Relaxed surfaces of TiCoGe2 (Pbam)

Miller indices refer to the conventional cell with roughly a = 8.8 Å, b = 9.9 Å, c = 7.7 Å. A slab's termination, or an adsorbate's site, needn't be the most stable one. Unless it was free, the lattice is the bulk crystal's, which may come from another functional.

A (001) slab (24 Co, 48 Ge and 24 Ti atoms, net moment 1.4 μB), relaxed in r2SCAN:
96
Lattice="8.8201 0 0 0 9.832 0 0 0 30.045" pbc="T T F"
Ge 3.832 1.136 7.227
Ge 3.292 4.38 7.31
Ge 5.566 5.585 7.313
Ge 4.654 8.574 7.31
Ge 1.387 1.735 8.461
Ge 5.911 3.123 8.531
Ge 2.965 6.755 8.503
Ge 7.502 8.108 8.523
Co 3.603 2.541 9.22
Ti 5.949 0.436 9.302
Co 8.063 2.482 9.276
Ti 1.558 4.382 9.346
Co 5.326 7.343 9.3
Co 0.819 7.377 9.315
Ti 2.829 9.357 9.346
Co 0.042 0.001 9.43
Ti 7.257 5.462 9.354
Co 4.435 4.949 9.461
Ge 4.053 1.198 11.134
Ti 1.47 1.773 11.127
Ge 7.644 1.015 11.181
Ti 5.86 3.161 11.169
Ge 8.46 3.738 11.17
Ge 3.253 3.919 11.227
Ge 0.37 6.091 11.172
Ti 2.964 6.682 11.158
Ti 7.351 8.055 11.171
Ge 4.765 8.657 11.17
Ge 1.167 8.819 11.23
Ge 5.585 5.92 11.265
Ti 5.893 0.468 13.008
Ti 1.493 4.464 13.023
Ti 7.346 5.363 13.034
Ti 2.931 9.382 13.026
Co 8.809 0.002 13.063
Co 3.597 2.442 13.095
Co 8.008 2.46 13.093
Co 4.407 4.911 13.114
Co 0.795 7.367 13.107
Co 5.216 7.393 13.113
Ge 1.423 1.787 13.762
Ge 5.833 3.124 13.786
Ge 2.982 6.712 13.778
Ge 7.389 8.045 13.782
Ge 7.629 0.929 15.014
Ge 4.054 1.195 15.023
Ge 8.464 3.721 15.022
Ge 3.219 3.987 15.031
Ge 5.597 5.845 15.031
Ge 0.349 6.089 15.023
Ge 4.759 8.659 15.022
Ge 1.187 8.903 15.014
Ge 1.423 1.792 16.259
Ge 5.833 3.129 16.283
Ge 2.979 6.703 16.263
Ge 7.392 8.036 16.267
Co 8.817 0.005 16.931
Co 8.007 2.474 16.95
Co 0.806 7.355 16.932
Co 5.205 7.381 16.938
Ti 5.903 0.452 17.022
Co 3.598 2.456 16.952
Ti 1.483 4.448 17.037
Co 4.399 4.914 16.982
Ti 7.341 5.366 17.019
Ti 2.936 9.385 17.011
Ge 7.663 0.997 18.818
Ge 5.577 5.929 18.815
Ge 1.175 8.828 18.78
Ge 4.05 1.178 18.875
Ti 1.45 1.755 18.876
Ti 5.88 3.143 18.918
Ge 8.463 3.718 18.911
Ge 3.234 3.901 18.864
Ge 0.355 6.091 18.875
Ti 2.941 6.693 18.874
Ti 7.374 8.066 18.887
Ge 4.78 8.657 18.873
Co 4.452 4.915 20.615
Co 0.025 9.799 20.584
Ti 5.968 0.534 20.699
Ti 1.539 4.48 20.743
Ti 7.239 5.391 20.699
Co 0.915 7.405 20.745
Co 5.229 7.371 20.73
Ti 2.847 9.286 20.691
Co 3.653 2.434 20.769
Co 8.014 2.375 20.825
Ge 1.5 1.793 21.514
Ge 3.092 6.641 21.522
Ge 7.375 7.994 21.542
Ge 5.797 3.181 21.584
Ge 7.702 0.536 22.735
Ge 0.244 6.174 22.735
Ge 1.156 9.164 22.732
Ge 8.242 3.78 22.818

A (001) slab with N added as an adsorbate (24 Co, 48 Ge, 1 N and 24 Ti atoms, net moment 2.5 μB), relaxed in r2SCAN with the first 52 atoms held:
97
Lattice="8.8201 0 0 0 9.832 0 0 0 30.045" pbc="T T F"
Ge 3.832 1.136 5.977
Ge 3.292 4.38 6.06
Ge 5.566 5.585 6.063
Ge 4.654 8.574 6.06
Ge 1.387 1.735 7.211
Ge 5.911 3.123 7.281
Ge 2.965 6.755 7.253
Ge 7.502 8.108 7.273
Co 3.603 2.541 7.97
Co 8.063 2.482 8.026
Ti 5.949 0.436 8.052
Ti 1.558 4.382 8.096
Ti 7.257 5.462 8.104
Co 5.326 7.343 8.05
Co 0.819 7.377 8.065
Ti 2.829 9.357 8.096
Co 0.042 0.001 8.18
Co 4.435 4.949 8.211
Ge 7.644 1.015 9.931
Ge 4.053 1.198 9.884
Ti 1.47 1.773 9.877
Ti 5.86 3.161 9.919
Ge 8.46 3.738 9.92
Ge 0.37 6.091 9.922
Ti 2.964 6.682 9.908
Ti 7.351 8.055 9.921
Ge 4.765 8.657 9.92
Ge 3.253 3.919 9.977
Ge 5.585 5.92 10.015
Ge 1.167 8.819 9.98
Co 8.809 0.002 11.813
Ti 5.893 0.468 11.758
Co 3.597 2.442 11.845
Co 8.008 2.46 11.843
Ti 1.493 4.464 11.773
Ti 7.346 5.363 11.784
Ti 2.931 9.382 11.776
Co 4.407 4.911 11.864
Co 0.795 7.367 11.857
Co 5.216 7.393 11.863
Ge 1.423 1.787 12.512
Ge 5.833 3.124 12.536
Ge 2.982 6.712 12.528
Ge 7.389 8.045 12.532
Ge 7.629 0.929 13.764
Ge 4.054 1.195 13.773
Ge 8.464 3.721 13.772
Ge 3.219 3.987 13.781
Ge 5.597 5.845 13.781
Ge 0.349 6.089 13.773
Ge 4.759 8.659 13.772
Ge 1.187 8.903 13.764
Ge 1.413 1.794 15.013
Ge 5.823 3.121 15.021
Ge 2.991 6.709 15.01
Ge 7.406 8.042 15.026
Co 0.006 0.004 15.735
Co 7.983 2.442 15.666
Co 3.593 2.453 15.697
Co 4.42 4.914 15.726
Co 0.831 7.39 15.675
Co 5.226 7.359 15.679
Ti 5.904 0.455 15.779
Ti 1.487 4.46 15.756
Ti 7.319 5.378 15.77
Ti 2.902 9.382 15.78
Ge 7.666 0.923 17.624
Ge 4.056 1.182 17.619
Ti 1.442 1.798 17.636
Ti 5.872 3.154 17.637
Ge 8.458 3.75 17.554
Ge 3.234 3.937 17.573
Ge 5.586 5.958 17.618
Ge 0.348 6.09 17.575
Ti 2.93 6.698 17.618
Ge 4.758 8.621 17.562
Ge 1.145 8.904 17.648
Ti 7.365 8.057 17.653
Co 7.991 2.438 19.351
Ti 1.517 4.424 19.443
Co 4.442 4.932 19.358
Co 0.876 7.372 19.39
Ti 5.853 0.437 19.544
Co 3.524 2.499 19.465
Ti 7.273 5.304 19.471
Co 5.139 7.545 19.645
Ti 3.003 9.303 19.592
Co 8.771 9.806 19.788
Ge 1.414 1.847 20.3
Ge 5.748 3.121 20.287
Ge 2.98 6.546 20.259
Ge 7.465 7.844 20.301
N 4.61 9.286 20.491
Ge 8.44 3.689 21.388
Ge 7.578 1.25 21.511
Ge 0.39 6.118 21.503
Ge 1.164 8.648 21.548

A (001) slab (24 Co, 48 Ge and 24 Ti atoms, net moment 0.5 μB), relaxed in r2SCAN with the first 52 atoms held:
96
Lattice="8.8201 0 0 0 9.832 0 0 0 30.045" pbc="T T F"
Ge 3.832 1.136 5.977
Ge 3.292 4.38 6.06
Ge 5.566 5.585 6.063
Ge 4.654 8.574 6.06
Ge 1.387 1.735 7.211
Ge 5.911 3.123 7.281
Ge 2.965 6.755 7.253
Ge 7.502 8.108 7.273
Co 3.603 2.541 7.97
Co 8.063 2.482 8.026
Ti 5.949 0.436 8.052
Ti 1.558 4.382 8.096
Ti 7.257 5.462 8.104
Co 5.326 7.343 8.05
Co 0.819 7.377 8.065
Ti 2.829 9.357 8.096
Co 0.042 0.001 8.18
Co 4.435 4.949 8.211
Ge 7.644 1.015 9.931
Ge 4.053 1.198 9.884
Ti 1.47 1.773 9.877
Ti 5.86 3.161 9.919
Ge 8.46 3.738 9.92
Ge 0.37 6.091 9.922
Ti 2.964 6.682 9.908
Ti 7.351 8.055 9.921
Ge 4.765 8.657 9.92
Ge 3.253 3.919 9.977
Ge 5.585 5.92 10.015
Ge 1.167 8.819 9.98
Co 8.809 0.002 11.813
Ti 5.893 0.468 11.758
Co 3.597 2.442 11.845
Co 8.008 2.46 11.843
Ti 1.493 4.464 11.773
Ti 7.346 5.363 11.784
Ti 2.931 9.382 11.776
Co 4.407 4.911 11.864
Co 0.795 7.367 11.857
Co 5.216 7.393 11.863
Ge 1.423 1.787 12.512
Ge 5.833 3.124 12.536
Ge 2.982 6.712 12.528
Ge 7.389 8.045 12.532
Ge 7.629 0.929 13.764
Ge 4.054 1.195 13.773
Ge 8.464 3.721 13.772
Ge 3.219 3.987 13.781
Ge 5.597 5.845 13.781
Ge 0.349 6.089 13.773
Ge 4.759 8.659 13.772
Ge 1.187 8.903 13.764
Ge 1.414 1.786 15.015
Ge 5.822 3.123 15.022
Ge 2.989 6.71 15.014
Ge 7.398 8.037 15.019
Co 8.814 0.001 15.716
Co 3.596 2.447 15.699
Co 7.981 2.446 15.676
Co 4.403 4.915 15.732
Co 0.83 7.382 15.671
Co 5.212 7.382 15.696
Ti 5.907 0.453 15.793
Ti 1.487 4.445 15.76
Ti 7.325 5.373 15.755
Ti 2.91 9.373 15.786
Ge 7.697 0.934 17.622
Ge 4.051 1.183 17.623
Ti 1.451 1.788 17.647
Ti 5.873 3.146 17.642
Ge 8.46 3.738 17.579
Ge 3.227 3.915 17.591
Ge 5.595 5.923 17.589
Ge 0.348 6.073 17.563
Ti 2.932 6.694 17.627
Ti 7.361 8.039 17.632
Ge 4.757 8.645 17.62
Ge 1.117 8.895 17.611
Ti 5.915 0.499 19.441
Co 7.96 2.458 19.405
Co 4.424 4.92 19.375
Co 0.818 7.37 19.368
Ti 2.881 9.336 19.449
Co 3.577 2.446 19.508
Ti 1.538 4.465 19.481
Ti 7.274 5.33 19.489
Co 5.222 7.381 19.499
Co 8.804 9.812 19.737
Ge 1.425 1.857 20.299
Ge 5.75 3.113 20.3
Ge 3.035 6.689 20.272
Ge 7.362 7.946 20.286
Ge 0.317 6.164 21.435
Ge 7.581 1.15 21.493
Ge 8.49 3.667 21.496
Ge 1.252 8.63 21.486

A (001) slab with O added as an adsorbate (24 Co, 48 Ge, 1 O and 24 Ti atoms, net moment 0.8 μB), relaxed in r2SCAN with the first 52 atoms held:
97
Lattice="8.8201 0 0 0 9.832 0 0 0 30.045" pbc="T T F"
Ge 3.832 1.136 5.977
Ge 3.292 4.38 6.06
Ge 5.566 5.585 6.063
Ge 4.654 8.574 6.06
Ge 1.387 1.735 7.211
Ge 5.911 3.123 7.281
Ge 2.965 6.755 7.253
Ge 7.502 8.108 7.273
Co 3.603 2.541 7.97
Co 8.063 2.482 8.026
Ti 5.949 0.436 8.052
Ti 1.558 4.382 8.096
Ti 7.257 5.462 8.104
Co 5.326 7.343 8.05
Co 0.819 7.377 8.065
Ti 2.829 9.357 8.096
Co 0.042 0.001 8.18
Co 4.435 4.949 8.211
Ge 7.644 1.015 9.931
Ge 4.053 1.198 9.884
Ti 1.47 1.773 9.877
Ti 5.86 3.161 9.919
Ge 8.46 3.738 9.92
Ge 0.37 6.091 9.922
Ti 2.964 6.682 9.908
Ti 7.351 8.055 9.921
Ge 4.765 8.657 9.92
Ge 3.253 3.919 9.977
Ge 5.585 5.92 10.015
Ge 1.167 8.819 9.98
Co 8.809 0.002 11.813
Ti 5.893 0.468 11.758
Co 3.597 2.442 11.845
Co 8.008 2.46 11.843
Ti 1.493 4.464 11.773
Ti 7.346 5.363 11.784
Ti 2.931 9.382 11.776
Co 4.407 4.911 11.864
Co 0.795 7.367 11.857
Co 5.216 7.393 11.863
Ge 1.423 1.787 12.512
Ge 5.833 3.124 12.536
Ge 2.982 6.712 12.528
Ge 7.389 8.045 12.532
Ge 7.629 0.929 13.764
Ge 4.054 1.195 13.773
Ge 8.464 3.721 13.772
Ge 3.219 3.987 13.781
Ge 5.597 5.845 13.781
Ge 0.349 6.089 13.773
Ge 4.759 8.659 13.772
Ge 1.187 8.903 13.764
Ge 1.412 1.784 15.016
Ge 5.833 3.123 15.039
Ge 2.984 6.703 15.01
Ge 7.399 8.032 15.015
Co 3.585 2.468 15.687
Co 8.004 2.451 15.71
Co 4.396 4.919 15.722
Co 0.82 7.38 15.671
Co 5.214 7.383 15.693
Ti 2.936 9.375 15.739
Co 8.811 9.83 15.709
Ti 5.913 0.445 15.774
Ti 1.48 4.445 15.773
Ti 7.339 5.36 15.764
Ge 7.647 0.974 17.626
Ge 4.042 1.206 17.571
Ge 3.227 3.899 17.598
Ge 5.581 5.888 17.559
Ge 0.362 6.076 17.572
Ti 2.947 6.688 17.621
Ti 7.375 8.041 17.627
Ge 4.769 8.658 17.624
Ge 1.212 8.858 17.565
Ti 1.452 1.761 17.653
Ti 5.865 3.13 17.689
Ge 8.453 3.716 17.651
Co 0.101 0.016 19.405
Co 4.387 4.898 19.37
Ti 7.305 5.455 19.426
Co 5.278 7.294 19.421
Co 0.859 7.394 19.391
Co 7.916 2.425 19.55
Ti 1.558 4.489 19.479
Ti 5.833 0.494 19.564
Ti 2.945 9.406 19.571
Co 3.691 2.331 19.672
Ge 1.341 1.927 20.292
Ge 5.86 3.342 20.349
Ge 3.072 6.7 20.255
Ge 7.38 8.053 20.28
O 4.251 0.481 20.55
Ge 0.308 6.168 21.386
Ge 7.732 0.559 21.54
Ge 1.113 8.825 21.491
Ge 8.288 3.755 21.663
